Relaxed point defects in ZnSe (F-43m)

Each is one defect in a periodic cell, named by the atoms that it adds and removes. Nearby atoms may have rearranged, and its site needn't be the most stable one. Unless it was free, the lattice is the bulk crystal's, which may come from another functional.

One interstitial S atom (SSe27Zn27, charge +2), loosely relaxed in r2SCAN:
55
Lattice="-8.4991 0 8.4991 0 8.4991 8.4991 -8.4991 8.4991 0" pbc="T T T"
Zn -0.142 0.145 0.124
Zn -5.638 5.618 0.082
Zn -2.703 0.14 2.699
Zn -0.155 2.779 2.684
Zn -2.879 5.656 2.845
Zn -5.648 2.83 2.852
Zn -8.451 5.639 2.883
Zn -5.657 8.472 2.878
Se -4.243 4.221 4.271
Se -7.059 7.058 4.278
Se -9.878 9.918 4.279
Zn -5.61 0.204 5.689
Zn -8.486 2.834 5.686
Zn -2.84 2.836 5.668
Zn -11.258 5.626 5.694
Zn -5.649 5.648 5.685
Zn -8.455 8.473 5.682
Zn -2.849 8.483 5.694
Zn -0.285 5.7 5.784
Zn -5.586 11.245 5.752
Se -7.067 4.224 7.09
Se -9.901 7.081 7.081
Se -4.234 7.05 7.103
Se -12.688 9.91 7.149
Se -7.065 9.88 7.107
Se -9.927 12.658 7.169
Zn -5.671 2.839 8.495
Zn -8.49 5.657 8.46
Zn -11.287 8.458 8.546
Zn -5.639 8.481 8.496
Zn -11.331 14.161 8.506
Zn -8.45 11.272 8.561
Se -9.952 4.291 9.885
Se -12.754 7.082 9.932
Se -7.091 7.072 9.89
Se -4.252 9.928 9.899
Se -12.672 12.663 9.91
Se -7.074 12.716 9.949
Se -9.883 15.541 9.945
Se -15.557 9.917 9.953
Se -9.882 9.865 9.955
Zn -5.548 5.705 11.071
Zn -8.469 8.461 11.366
Zn -11.278 11.276 11.384
Se -9.953 7.076 12.741
Se -12.611 15.588 12.692
Se -12.733 9.882 12.767
Se -7.081 9.908 12.755
Se -15.559 12.624 12.784
Se -9.888 12.72 12.76
S -14.799 14.686 13.561
Se -9.941 9.931 15.577
Se -12.747 12.767 15.585
Se -15.643 15.569 15.721
Zn -11.357 11.36 16.978

One interstitial S atom (SSe27Zn27, charge -1, atomic moments summing to 0.7 μB), relaxed in r2SCAN:
55
Lattice="-8.4991 0 8.4991 0 8.4991 8.4991 -8.4991 8.4991 0" pbc="T T T"
Zn -2.813 2.836 0.025
Zn -5.634 5.639 0.053
Zn -8.526 8.501 0.079
Zn -5.613 2.914 2.832
Zn -11.27 8.499 2.816
Zn -8.505 11.219 2.832
Zn -8.479 5.648 2.858
Zn -2.827 5.638 2.855
Zn -5.636 8.472 2.855
Se -4.202 4.237 4.293
Se -7.058 7.053 4.278
Se -9.911 9.869 4.288
Zn -8.507 2.914 5.723
Zn -11.292 5.64 5.697
Zn -5.641 5.648 5.696
Zn -8.483 8.472 5.699
Zn -2.846 8.492 5.733
Zn -5.617 11.223 5.717
Zn -11.319 11.298 5.714
Se -7.042 4.234 7.132
Se -4.214 7.041 7.116
Se -9.901 7.052 7.116
Se -12.748 9.851 7.086
Se -7.07 9.871 7.127
Se -9.88 12.709 7.104
Zn -8.486 5.635 8.5
Zn -11.304 8.502 8.532
Zn -5.599 8.495 8.479
Zn -14.119 11.298 8.515
Zn -8.498 11.293 8.542
Zn -11.308 14.114 8.526
Se -7.015 7.049 9.744
Se -12.714 7.051 9.94
Se -15.544 9.871 9.927
Se -4.223 9.911 9.938
Se -7.073 12.734 9.924
Se -9.903 15.542 9.94
Se -9.883 4.219 9.952
Se -9.855 9.844 9.981
Se -12.73 12.71 9.954
Zn -11.294 11.293 11.337
Zn -14.21 14.129 11.415
Zn -8.358 8.462 11.46
Se -12.539 15.558 12.732
Se -10.068 7.049 12.82
S -7.044 7.059 12.789
Se -12.704 9.867 12.767
Se -7.056 10.196 12.78
Se -15.561 12.437 12.773
Se -9.914 12.735 12.762
Zn -5.752 8.478 14.109
Zn -16.904 14.13 14.138
Se -9.897 9.911 15.615
Se -12.737 12.721 15.598
Se -15.607 15.556 15.82

One interstitial S atom (SSe27Zn27, charge +1, atomic moments summing to 0.7 μB), relaxed in r2SCAN:
55
Lattice="-8.4991 0 8.4991 0 8.4991 8.4991 -8.4991 8.4991 0" pbc="T T T"
Zn -0.137 2.675 2.787
Zn -5.624 2.846 2.831
Zn -8.459 5.667 2.833
Se -4.207 4.24 4.256
Se -7.043 7.066 4.255
Se -9.96 9.807 4.277
Se -7.714 12.441 4.87
Zn -5.631 0.07 5.675
Zn -8.46 2.857 5.671
Zn -11.272 5.665 5.67
Zn -5.623 5.666 5.666
Zn -8.469 8.456 5.67
Zn -11.336 11.306 5.663
Zn -5.52 11.231 5.76
Zn -0.122 5.968 5.869
Se -7.031 4.247 7.091
Se -9.868 7.056 7.113
Se -4.202 7.087 7.067
Se -12.706 9.905 7.118
Se -7.044 9.855 7.112
Se -9.907 12.721 7.094
Zn -2.743 5.723 8.447
Zn -11.285 2.853 8.503
Zn -8.439 5.65 8.504
Zn -14.131 5.668 8.53
Zn -16.962 8.539 8.527
Zn -11.288 8.485 8.509
Zn -5.582 8.503 8.503
Zn -14.127 11.339 8.498
Zn -8.453 11.327 8.514
Se -12.587 12.742 9.804
Se -9.87 4.258 9.945
Se -12.711 7.081 9.93
Se -7.046 7.114 9.901
Se -15.551 9.911 9.931
Se -9.868 9.9 9.91
Se -4.204 9.929 9.911
Se -7.047 12.74 9.914
Se -9.859 15.581 9.909
Zn -5.361 5.98 11.154
Zn -11.315 5.666 11.347
Zn -14.142 8.489 11.341
Zn -8.437 8.548 11.338
Zn -2.808 8.487 11.286
Zn -11.262 11.331 11.327
S -14.535 12.467 11.939
Se -9.897 7.129 12.72
Se -12.666 9.864 12.749
Se -9.879 12.749 12.749
Se -7.04 9.938 12.755
Se -12.657 15.655 12.811
Zn -11.27 8.52 14.201
Se -9.865 9.936 15.596
Se -12.715 12.764 15.588
Se -15.501 15.649 15.639

One interstitial Ni atom (NiSe27Zn27, charge +2, atomic moments summing to 1.8 μB), relaxed in r2SCAN:
55
Lattice="-8.4991 0 8.4991 0 8.4991 8.4991 -8.4991 8.4991 0" pbc="T T T"
Zn -2.806 2.809 0.01
Zn -5.695 5.701 0.019
Zn -8.5 8.498 0.003
Zn -2.8 0.016 2.803
Zn -5.659 2.843 2.843
Zn -0.007 2.808 2.806
Zn -8.484 5.7 2.807
Zn -2.842 5.659 2.845
Zn -5.691 8.494 2.81
Se -4.249 4.242 4.253
Se -7.074 7.071 4.254
Se -9.918 9.914 4.256
Zn -8.499 8.499 5.625
Zn -5.697 0.013 5.697
Zn -8.492 2.809 5.695
Zn -2.841 2.843 5.659
Zn -5.658 5.659 5.659
Zn -0.013 5.703 5.697
Zn -2.809 8.497 5.693
Zn -11.22 5.778 5.776
Zn -5.779 11.226 5.785
Se -7.075 4.244 7.078
Se -9.863 7.125 7.141
Se -4.251 7.072 7.078
Se -12.746 9.914 7.078
Se -7.133 9.858 7.135
Se -9.917 12.739 7.078
Zn -5.694 2.809 8.491
Zn -8.5 5.619 8.499
Zn -2.804 5.7 8.484
Zn -11.378 8.502 8.501
Zn -5.622 8.502 8.498
Zn -8.502 11.37 8.503
Se -9.92 4.245 9.925
Se -12.744 7.071 9.927
Se -7.138 7.128 9.861
Se -15.584 9.904 9.913
Se -9.869 9.856 9.873
Se -4.251 9.913 9.923
Se -7.076 12.739 9.924
Se -9.912 15.577 9.915
Se -12.748 12.741 9.974
Zn -5.777 5.782 11.219
Zn -11.22 11.234 11.222
Zn -8.5 8.501 11.378
Se -12.746 15.51 12.75
Se -9.922 7.073 12.75
Se -7.077 9.914 12.75
Se -12.748 9.974 12.751
Se -15.521 12.738 12.753
Se -9.969 12.74 12.752
Ni -12.763 12.753 12.753
Se -12.748 12.741 15.53
Se -9.909 9.903 15.59
Se -15.584 15.58 15.59

One interstitial Ni atom (NiSe27Zn27, charge +4, atomic moments summing to 1.8 μB), relaxed in r2SCAN:
55
Lattice="-8.4991 0 8.4991 0 8.4991 8.4991 -8.4991 8.4991 0" pbc="T T T"
Zn -0.137 0.147 0.136
Zn -2.77 2.791 0.09
Zn -5.682 5.674 0.164
Zn -2.73 0.146 2.726
Zn -0.102 2.777 2.755
Zn -5.684 2.866 2.871
Zn -8.495 5.688 2.869
Zn -2.868 5.681 2.877
Zn -5.677 8.495 2.871
Se -4.267 4.243 4.272
Se -7.089 7.073 4.271
Se -9.916 9.925 4.296
Zn -5.679 0.137 5.68
Zn -8.491 2.869 5.673
Zn -2.867 2.867 5.687
Zn -11.203 5.676 5.672
Zn -5.677 5.681 5.681
Zn -0.154 5.672 5.683
Zn -8.494 8.495 5.679
Zn -2.864 8.495 5.681
Zn -5.676 11.199 5.678
Se -7.088 4.243 7.091
Se -9.916 7.092 7.111
Se -4.264 7.074 7.092
Se -12.741 9.913 7.115
Se -7.112 9.893 7.113
Se -9.941 12.726 7.123
Zn -5.671 2.867 8.491
Zn -8.488 5.683 8.485
Zn -2.864 5.688 8.495
Zn -11.335 8.516 8.525
Zn -5.677 8.496 8.491
Zn -8.518 11.339 8.522
Se -9.93 4.29 9.927
Se -7.11 7.093 9.912
Se -15.558 9.923 9.942
Se -9.927 9.907 9.929
Se -4.294 9.929 9.916
Se -12.735 12.726 9.915
Se -9.927 15.555 9.932
Se -12.744 7.09 9.951
Se -7.119 12.727 9.951
Zn -5.677 5.672 11.196
Zn -8.523 8.519 11.334
Zn -11.336 11.337 11.337
Se -12.74 9.892 12.747
Se -7.114 9.915 12.747
Se -9.915 12.726 12.739
Se -12.747 15.574 12.744
Se -9.939 7.092 12.751
Se -15.544 12.774 12.81
Ni -14.176 14.285 14.166
Se -12.812 12.781 15.546
Se -9.94 9.929 15.564
Se -15.599 15.565 15.61

One interstitial Ni atom (NiSe27Zn27, charge +1, atomic moments summing to 0.9 μB), relaxed in r2SCAN:
55
Lattice="-8.4991 0 8.4991 0 8.4991 8.4991 -8.4991 8.4991 0" pbc="T T T"
Zn -2.766 2.768 0.024
Zn -5.713 5.692 0.047
Zn -2.736 0.061 2.715
Zn -0.042 2.77 2.736
Zn -2.857 5.663 2.838
Zn -5.678 8.469 2.83
Se -4.259 4.231 4.242
Se -7.091 7.056 4.244
Se -9.911 9.905 4.248
Zn -11.221 5.69 5.616
Zn -8.503 8.472 5.649
Zn -5.7 0.033 5.68
Zn -2.853 2.832 5.655
Zn -5.674 5.652 5.656
Zn -0.061 5.69 5.695
Zn -2.848 8.47 5.661
Zn -5.696 11.184 5.662
Se -7.088 4.228 7.069
Se -9.917 7.076 7.091
Se -4.261 7.057 7.075
Se -12.749 9.901 7.073
Se -7.115 9.872 7.101
Se -9.93 12.72 7.077
Zn -5.675 2.822 8.469
Zn -8.496 5.647 8.474
Zn -2.847 5.649 8.473
Zn -11.351 8.5 8.499
Zn -5.669 8.468 8.487
Zn -0.015 8.499 8.495
Zn -8.525 11.327 8.503
Se -9.928 4.254 9.906
Se -12.752 7.071 9.914
Se -7.112 7.074 9.902
Se -15.569 9.887 9.898
Se -9.928 9.894 9.91
Se -4.268 9.904 9.896
Se -12.745 12.713 9.89
Se -7.096 12.72 9.913
Se -9.91 15.537 9.893
Zn -5.645 5.68 11.207
Zn -8.52 8.499 11.332
Zn -11.345 11.316 11.326
Zn -5.675 11.332 11.334
Zn -8.493 14.147 11.327
Se -9.931 7.069 12.737
Se -12.749 9.873 12.733
Se -7.093 9.902 12.733
Se -9.906 12.713 12.729
Se -12.75 15.628 12.729
Se -15.65 12.729 12.755
Ni -13.687 13.642 13.686
Zn -8.493 11.318 14.158
Se -9.918 9.887 15.557
Se -12.773 12.732 15.635
Se -15.599 15.581 15.584

One interstitial Ni atom (NiSe27Zn27, charge +3, atomic moments summing to 1 μB), loosely relaxed in r2SCAN:
55
Lattice="-8.4991 0 8.4991 0 8.4991 8.4991 -8.4991 8.4991 0" pbc="T T T"
Zn -0.124 0.13 0.122
Zn -2.772 2.794 0.086
Zn -5.706 5.7 0.149
Zn -2.735 0.132 2.734
Zn -0.096 2.789 2.766
Zn -5.678 2.861 2.868
Zn -8.492 5.675 2.87
Zn -2.867 5.682 2.868
Zn -5.678 8.5 2.87
Se -4.264 4.248 4.268
Se -7.087 7.075 4.269
Se -9.92 9.919 4.293
Zn -5.676 0.139 5.676
Zn -8.493 2.863 5.678
Zn -2.867 2.861 5.682
Zn -11.213 5.698 5.658
Zn -5.677 5.678 5.681
Zn -0.154 5.694 5.7
Zn -8.49 8.498 5.679
Zn -2.867 8.501 5.68
Zn -5.682 11.248 5.676
Se -7.09 4.247 7.094
Se -9.912 7.097 7.114
Se -4.265 7.076 7.092
Se -12.744 9.922 7.115
Se -7.102 9.906 7.106
Se -9.945 12.725 7.115
Zn -5.676 2.862 8.494
Zn -8.491 5.681 8.492
Zn -2.867 5.675 8.493
Zn -11.335 8.523 8.523
Zn -5.675 8.499 8.493
Zn -8.516 11.341 8.519
Se -9.929 4.285 9.929
Se -12.745 7.098 9.947
Se -7.111 7.1 9.913
Se -15.566 9.92 9.938
Se -9.927 9.917 9.928
Se -4.287 9.921 9.923
Se -12.743 12.726 9.914
Se -7.109 12.727 9.949
Se -9.926 15.548 9.931
Zn -5.66 5.694 11.206
Zn -8.521 8.526 11.334
Zn -11.336 11.34 11.338
Se -9.944 7.101 12.745
Se -7.112 9.923 12.745
Se -9.913 12.727 12.749
Se -12.75 9.909 12.754
Se -15.599 12.767 12.759
Se -12.776 15.563 12.775
Ni -14.173 14.151 14.181
Se -9.933 9.92 15.568
Se -12.749 12.759 15.611
Se -15.579 15.564 15.575

One interstitial Ni atom (NiSe64Zn64), relaxed in r2SCAN:
129
Lattice="-11.3321 0 11.3321 0 11.3321 11.3321 -11.3321 11.3321 0" pbc="T T T"
Zn -0.005 0.009 0.004
Zn -5.621 5.623 0.007
Zn -8.514 8.518 0.025
Zn -8.496 5.668 2.829
Zn -11.333 8.5 2.835
Se -4.243 4.243 4.242
Se -7.078 7.077 4.247
Se -9.913 9.913 4.248
Se -12.745 12.744 4.242
Zn -5.617 0.01 5.616
Zn -0.008 5.622 5.619
Zn -8.495 2.83 5.667
Zn -2.829 2.831 5.661
Zn -11.323 5.662 5.661
Zn -5.661 5.663 5.66
Zn -14.141 8.491 5.66
Zn -8.496 8.499 5.662
Zn -11.329 11.332 5.662
Zn -8.491 14.148 5.661
Se -7.078 4.246 7.078
Se -9.911 7.077 7.079
Se -4.247 7.077 7.078
Se -12.743 9.913 7.08
Se -7.078 9.911 7.079
Se -15.576 12.742 7.08
Se -9.914 12.743 7.081
Se -12.744 15.576 7.079
Zn -8.516 0.025 8.515
Zn -11.334 2.839 8.498
Zn -5.667 2.83 8.494
Zn -14.145 5.665 8.49
Zn -8.496 5.664 8.495
Zn -2.829 5.668 8.495
Zn -16.949 8.492 8.486
Zn -11.328 8.498 8.495
Zn -5.662 8.499 8.495
Zn -0.025 8.519 8.514
Zn -14.159 11.331 8.498
Zn -8.495 11.331 8.495
Zn -5.663 14.149 8.49
Zn -11.328 14.164 8.497
Zn -8.49 16.952 8.488
Se -9.914 4.248 9.914
Se -12.744 7.081 9.914
Se -7.079 7.078 9.911
Se -15.578 9.914 9.913
Se -9.912 9.912 9.912
Se -4.248 9.913 9.914
Se -12.746 12.747 9.915
Se -7.081 12.743 9.914
Se -18.413 12.755 9.923
Se -15.576 15.573 9.905
Se -9.914 15.58 9.914
Se -12.756 18.412 9.922
Zn -8.498 2.838 11.333
Zn -11.33 5.667 11.329
Zn -5.661 5.662 11.321
Zn -14.162 8.501 11.328
Zn -8.496 8.498 11.327
Zn -2.836 8.5 11.332
Zn -17.001 11.335 11.332
Zn -11.33 11.332 11.329
Zn -5.664 11.333 11.328
Zn -14.164 14.166 11.331
Zn -8.498 14.165 11.328
Zn -11.333 17.004 11.333
Se -12.746 4.243 12.745
Se -15.578 7.079 12.745
Se -9.914 7.08 12.744
Se -12.748 9.915 12.747
Se -7.081 9.913 12.743
Se -21.245 12.746 12.748
Se -15.58 12.747 12.748
Se -9.915 12.748 12.746
Se -4.243 12.745 12.745
Se -18.405 15.576 12.739
Se -12.748 15.579 12.748
Se -7.079 15.577 12.745
Se -15.576 18.403 12.737
Se -12.745 21.243 12.746
Se -18.413 9.924 12.759
Se -9.922 18.412 12.757
Zn -8.49 5.665 14.143
Zn -5.661 8.491 14.14
Zn -11.327 2.831 14.159
Zn -14.161 5.667 14.16
Zn -16.998 8.499 14.161
Zn -11.33 8.501 14.16
Zn -19.83 11.337 14.168
Zn -14.164 11.335 14.164
Zn -8.498 11.332 14.158
Zn -16.994 14.171 14.167
Zn -11.332 14.167 14.164
Zn -5.663 14.163 14.16
Zn -14.168 16.996 14.167
Zn -14.159 22.66 14.157
Se -18.405 18.407 15.548
Se -12.744 7.079 15.578
Se -15.576 9.906 15.577
Se -9.913 9.914 15.577
Se -18.405 12.74 15.577
Se -12.747 12.747 15.581
Se -7.08 12.742 15.577
Se -21.224 15.569 15.569
Se -15.589 15.588 15.589
Se -9.905 15.573 15.577
Se -12.737 18.403 15.576
Se -15.569 21.221 15.569
Zn -8.488 8.492 16.948
Zn -14.161 8.499 16.998
Zn -16.993 11.327 16.993
Zn -11.332 11.335 17
Zn -14.168 14.171 16.993
Zn -17.015 17.02 17.013
Se -12.758 9.925 18.413
Se -15.578 12.741 18.406
Se -9.924 12.756 18.414
Se -18.405 15.55 18.404
Se -12.74 15.576 18.406
Se -21.321 18.418 18.413
Se -15.549 18.406 18.404
Se -18.415 21.319 18.414
Ni -19.279 19.278 19.281
Zn -14.169 11.337 19.83
Se -12.748 12.747 21.245
Se -15.57 15.569 21.224
Se -18.414 18.418 21.322
Se -21.258 21.256 21.258
Zn -14.16 14.164 22.658

One interstitial Co atom (CoSe27Zn27, charge +3, atomic moments summing to 2 μB), relaxed in r2SCAN:
55
Lattice="-8.4991 0 8.4991 0 8.4991 8.4991 -8.4991 8.4991 0" pbc="T T T"
Zn -0.135 0.145 0.134
Zn -2.769 2.783 0.09
Zn -5.689 5.683 0.146
Zn -2.73 0.143 2.732
Zn -0.092 2.778 2.767
Zn -5.681 2.868 2.863
Zn -8.495 5.679 2.867
Zn -2.867 5.677 2.869
Zn -5.678 8.49 2.866
Se -4.265 4.245 4.269
Se -7.09 7.073 4.269
Se -9.916 9.924 4.294
Zn -5.679 0.161 5.678
Zn -8.497 2.869 5.675
Zn -2.861 2.867 5.685
Zn -11.213 5.683 5.669
Zn -5.677 5.677 5.68
Zn -0.147 5.682 5.687
Zn -8.494 8.492 5.679
Zn -2.864 8.492 5.68
Zn -5.675 11.203 5.677
Se -7.09 4.247 7.093
Se -9.914 7.093 7.114
Se -4.264 7.074 7.094
Se -12.742 9.931 7.117
Se -7.108 9.894 7.113
Se -9.938 12.732 7.117
Zn -5.675 2.868 8.498
Zn -8.492 5.677 8.492
Zn -2.864 5.679 8.496
Zn -11.337 8.518 8.522
Zn -5.675 8.493 8.495
Zn -8.517 11.336 8.52
Se -9.928 4.28 9.931
Se -12.743 7.092 9.945
Se -7.111 7.095 9.915
Se -15.563 9.922 9.942
Se -9.928 9.91 9.928
Se -4.29 9.926 9.92
Se -12.741 12.731 9.918
Se -7.113 12.732 9.943
Se -9.928 15.558 9.933
Zn -5.67 5.683 11.21
Zn -8.522 8.52 11.335
Zn -11.337 11.336 11.337
Se -9.942 7.095 12.745
Se -12.742 9.892 12.745
Se -7.115 9.932 12.742
Se -9.918 12.731 12.743
Se -15.574 12.753 12.781
Se -12.758 15.585 12.76
Co -14.177 14.231 14.176
Se -9.939 9.925 15.565
Se -12.779 12.752 15.578
Se -15.595 15.584 15.597

One interstitial Co atom (CoSe27Zn27, charge -1), relaxed in r2SCAN:
55
Lattice="-8.4991 0 8.4991 0 8.4991 8.4991 -8.4991 8.4991 0" pbc="T T T"
Se -4.208 4.213 4.214
Se -7.057 7.029 4.215
Se -9.874 9.872 4.224
Zn -5.644 0.036 5.64
Zn -5.633 5.632 5.636
Zn -11.247 5.66 5.607
Zn -8.47 8.446 5.644
Zn -11.289 11.316 5.645
Zn -5.706 11.183 5.704
Se -7.053 4.213 7.058
Se -4.211 7.031 7.062
Se -9.888 7.065 7.068
Se -7.103 9.847 7.107
Se -12.695 9.887 7.06
Se -9.855 12.713 7.05
Zn -14.125 5.672 8.496
Zn -8.464 5.657 8.473
Zn -11.216 8.544 8.528
Zn -5.635 8.453 8.476
Zn -8.545 11.241 8.544
Zn -14.116 11.31 8.46
Zn -11.278 14.12 8.455
Se -12.703 12.72 9.83
Se -9.872 4.203 9.884
Se -12.69 7.065 9.884
Se -7.056 7.068 9.893
Se -15.529 9.867 9.878
Se -4.213 9.879 9.882
Se -7.047 12.712 9.857
Se -9.868 15.545 9.873
Se -9.983 9.985 9.982
Zn -5.603 5.65 11.246
Zn -8.528 8.544 11.211
Zn -11.291 5.645 11.294
Zn -14.127 8.435 11.295
Zn -16.961 11.261 11.273
Zn -5.644 11.318 11.291
Zn -8.452 14.118 11.28
Zn -11.279 16.972 11.282
Zn -12.172 12.08 12.17
Se -9.883 7.071 12.695
Se -7.061 9.89 12.696
Se -9.832 12.729 12.709
Se -15.657 12.791 12.651
Se -12.738 15.627 12.733
Se -12.777 9.767 12.775
Co -13.61 13.355 13.615
Zn -8.499 5.672 14.123
Zn -11.296 8.443 14.129
Zn -8.461 11.316 14.115
Se -9.872 9.872 15.532
Se -15.544 15.558 15.543
Se -12.65 12.79 15.66
Zn -11.266 11.272 16.964
Zn -16.957 16.977 16.956

One interstitial Co atom (CoSe27Zn27, charge -3), loosely relaxed in r2SCAN:
55
Lattice="-8.4991 0 8.4991 0 8.4991 8.4991 -8.4991 8.4991 0" pbc="T T T"
Zn -5.701 5.718 0.066
Zn -2.815 0.041 2.817
Zn -8.421 5.664 2.774
Se -4.21 4.218 4.217
Se -7.046 7.066 4.219
Se -9.85 9.898 4.232
Zn -5.648 0.047 5.647
Zn -5.635 5.652 5.641
Zn -0.067 5.708 5.686
Zn -8.522 8.41 5.672
Zn -5.675 11.112 5.671
Zn -11.29 11.302 5.657
Se -9.949 6.938 6.986
Se -7.054 4.219 7.056
Se -4.211 7.066 7.051
Se -7.102 9.793 7.11
Se -12.694 9.868 7.077
Se -9.877 12.709 7.079
Zn -2.768 5.665 8.427
Zn -14.092 11.33 8.449
Zn -8.488 0.066 8.479
Zn -8.47 5.681 8.481
Zn -5.666 8.408 8.53
Zn -11.187 8.476 8.468
Zn -8.53 11.233 8.53
Se -12.58 12.66 9.696
Se -9.887 4.212 9.89
Se -12.7 7.094 9.883
Se -15.533 9.941 9.912
Se -9.926 9.892 9.93
Se -4.225 9.902 9.855
Se -7.078 12.708 9.88
Se -9.878 15.597 9.887
Se -6.97 6.933 9.964
Zn -8.462 8.471 11.185
Zn -11.29 5.672 11.291
Zn -14.119 8.465 11.289
Zn -5.653 11.304 11.29
Zn -16.924 11.386 11.365
Zn -13.909 13.954 11.358
Zn -12.137 12.112 12.141
Se -9.7 12.678 12.592
Se -9.884 7.097 12.703
Se -12.726 9.73 12.716
Se -7.073 9.867 12.693
Se -12.738 15.763 12.739
Se -15.742 12.834 12.831
Co -13.536 13.202 13.554
Zn -11.351 13.972 13.93
Zn -11.297 8.473 14.113
Zn -8.448 11.333 14.085
Se -9.909 9.945 15.526
Se -15.594 15.626 15.586
Se -12.839 12.842 15.752
Zn -11.362 11.392 16.917

One interstitial Co atom (CoSe27Zn27, charge -2, atomic moments summing to 0.9 μB), loosely relaxed in r2SCAN:
55
Lattice="-8.4991 0 8.4991 0 8.4991 8.4991 -8.4991 8.4991 0" pbc="T T T"
Zn -5.661 5.704 0.047
Se -4.211 4.218 4.216
Se -7.05 7.046 4.215
Se -9.871 9.876 4.233
Zn -5.637 5.642 5.641
Zn -11.294 11.308 5.649
Zn -5.655 0.058 5.651
Zn -0.05 5.702 5.656
Zn -8.488 8.432 5.66
Zn -5.666 11.168 5.659
Se -9.918 6.997 7.017
Se -7.053 4.215 7.057
Se -4.213 7.049 7.058
Se -7.088 9.837 7.093
Se -12.693 9.879 7.067
Se -9.865 12.709 7.055
Zn -11.279 14.134 8.432
Zn -8.482 0.019 8.476
Zn -8.463 5.669 8.475
Zn -5.657 8.434 8.495
Zn -11.196 8.506 8.489
Zn -8.525 11.236 8.524
Zn -14.104 11.322 8.45
Se -12.63 12.676 9.748
Se -9.878 4.211 9.885
Se -7 6.99 9.933
Se -12.69 7.087 9.89
Se -15.531 9.898 9.89
Se -9.937 9.928 9.941
Se -4.223 9.879 9.876
Se -7.053 12.708 9.868
Se -9.876 15.56 9.881
Zn -8.484 8.503 11.194
Zn -11.291 5.657 11.293
Zn -14.122 8.45 11.3
Zn -16.959 11.302 11.309
Zn -5.646 11.309 11.295
Zn -13.993 14.026 11.302
Zn -8.428 14.134 11.278
Zn -11.297 16.989 11.303
Zn -12.181 12.141 12.182
Se -9.752 12.695 12.64
Se -9.889 7.092 12.692
Se -12.743 9.749 12.736
Se -7.069 9.884 12.695
Se -15.737 12.809 12.735
Se -12.752 15.705 12.751
Co -13.602 13.345 13.614
Zn -11.295 14.047 14.008
Zn -11.306 8.456 14.12
Zn -8.454 11.329 14.102
Se -9.891 9.903 15.529
Se -15.57 15.591 15.569
Se -12.731 12.817 15.74
Zn -11.307 11.309 16.958

One interstitial Co atom (CoSe27Zn27, atomic moments summing to 1.1 μB), relaxed in r2SCAN:
55
Lattice="-8.4991 0 8.4991 0 8.4991 8.4991 -8.4991 8.4991 0" pbc="T T T"
Zn -5.661 5.659 0.016
Zn -2.718 0.022 2.726
Se -4.22 4.21 4.219
Se -7.052 7.035 4.22
Se -9.868 9.893 4.227
Zn -5.632 5.634 5.637
Zn -11.167 5.709 5.594
Zn -8.473 8.448 5.633
Zn -2.794 8.436 5.647
Zn -11.31 11.317 5.646
Zn -5.656 0.035 5.651
Zn -0.025 5.665 5.656
Zn -5.701 11.116 5.682
Se -7.044 4.212 7.058
Se -4.219 7.034 7.067
Se -9.891 7.08 7.094
Se -7.12 9.835 7.121
Se -12.703 9.881 7.061
Se -9.874 12.698 7.061
Zn -11.241 2.764 8.49
Zn -8.46 5.642 8.457
Zn -5.638 8.447 8.481
Zn -11.239 8.558 8.546
Zn -14.125 11.295 8.455
Zn -11.282 14.126 8.451
Zn -8.559 11.239 8.554
Se -12.728 12.733 9.832
Se -9.887 4.232 9.886
Se -12.704 7.055 9.875
Se -7.1 7.077 9.893
Se -15.537 9.871 9.878
Se -4.222 9.886 9.876
Se -7.058 12.694 9.873
Se -9.859 15.532 9.868
Se -10 9.993 9.997
Zn -8.482 2.778 11.244
Zn -5.625 5.686 11.19
Zn -8.553 8.558 11.236
Zn -11.321 5.654 11.313
Zn -14.14 8.435 11.284
Zn -5.647 11.314 11.308
Zn -8.436 14.129 11.279
Zn -12.056 12.028 12.082
Se -9.885 7.058 12.704
Se -7.065 9.884 12.703
Se -9.805 12.735 12.73
Se -12.716 15.662 12.692
Se -12.762 9.782 12.761
Se -15.61 12.705 12.756
Co -13.488 13.491 13.559
Zn -8.444 11.297 14.138
Se -9.874 9.869 15.538
Se -15.545 15.552 15.544
Se -12.756 12.689 15.624
Zn -16.957 16.974 16.958

One interstitial Co atom (CoSe27Zn27, charge +2, atomic moments summing to 2.7 μB), relaxed in r2SCAN:
55
Lattice="-8.4991 0 8.4991 0 8.4991 8.4991 -8.4991 8.4991 0" pbc="T T T"
Zn -0.11 0.122 0.11
Zn -2.753 2.764 0.084
Zn -5.673 5.668 0.14
Zn -2.723 0.127 2.723
Zn -0.087 2.76 2.749
Zn -5.67 2.856 2.855
Zn -8.48 5.667 2.859
Zn -2.857 5.666 2.858
Zn -5.667 8.473 2.857
Se -4.253 4.242 4.257
Se -7.076 7.067 4.261
Se -9.907 9.914 4.286
Zn -5.668 0.15 5.667
Zn -8.484 2.857 5.666
Zn -2.853 2.856 5.671
Zn -11.2 5.668 5.663
Zn -5.667 5.66 5.669
Zn -0.14 5.666 5.673
Zn -8.48 8.472 5.67
Zn -2.854 8.472 5.668
Zn -5.667 11.191 5.669
Se -7.08 4.242 7.083
Se -9.907 7.091 7.104
Se -4.255 7.067 7.081
Se -12.728 9.923 7.106
Se -7.096 9.887 7.102
Se -9.928 12.723 7.108
Zn -5.665 2.855 8.483
Zn -8.482 5.666 8.478
Zn -2.856 5.667 8.482
Zn -11.324 8.508 8.514
Zn -5.668 8.47 8.483
Zn -8.503 11.321 8.507
Se -9.917 4.278 9.92
Se -12.731 7.089 9.932
Se -7.105 7.089 9.908
Se -15.55 9.913 9.928
Se -9.917 9.914 9.918
Se -4.282 9.915 9.909
Se -12.73 12.724 9.907
Se -7.102 12.724 9.934
Se -9.915 15.548 9.92
Zn -5.664 5.667 11.197
Zn -8.514 8.509 11.322
Zn -11.33 11.32 11.33
Se -9.927 7.09 12.732
Se -12.735 9.887 12.738
Se -7.106 9.924 12.731
Se -9.905 12.724 12.732
Se -12.748 15.577 12.75
Se -15.568 12.747 12.767
Co -14.164 14.213 14.164
Se -9.926 9.913 15.553
Se -12.763 12.747 15.573
Se -15.582 15.573 15.584
